Relaxed crystal structures

NiVS2 (P2/c), relaxed in r2SCAN:
{"group": "P2/c", "cell": {"a": 5.691, "b": 3.44, "c": 6.026, "beta": 90.01}, "sites": [["Ni", "2e", 0, 0.234, 0.25], ["V", "2f", 0.5, 0.2153, 0.25], ["S", "4g", 0.2422, 0.2676, 0.918]]}
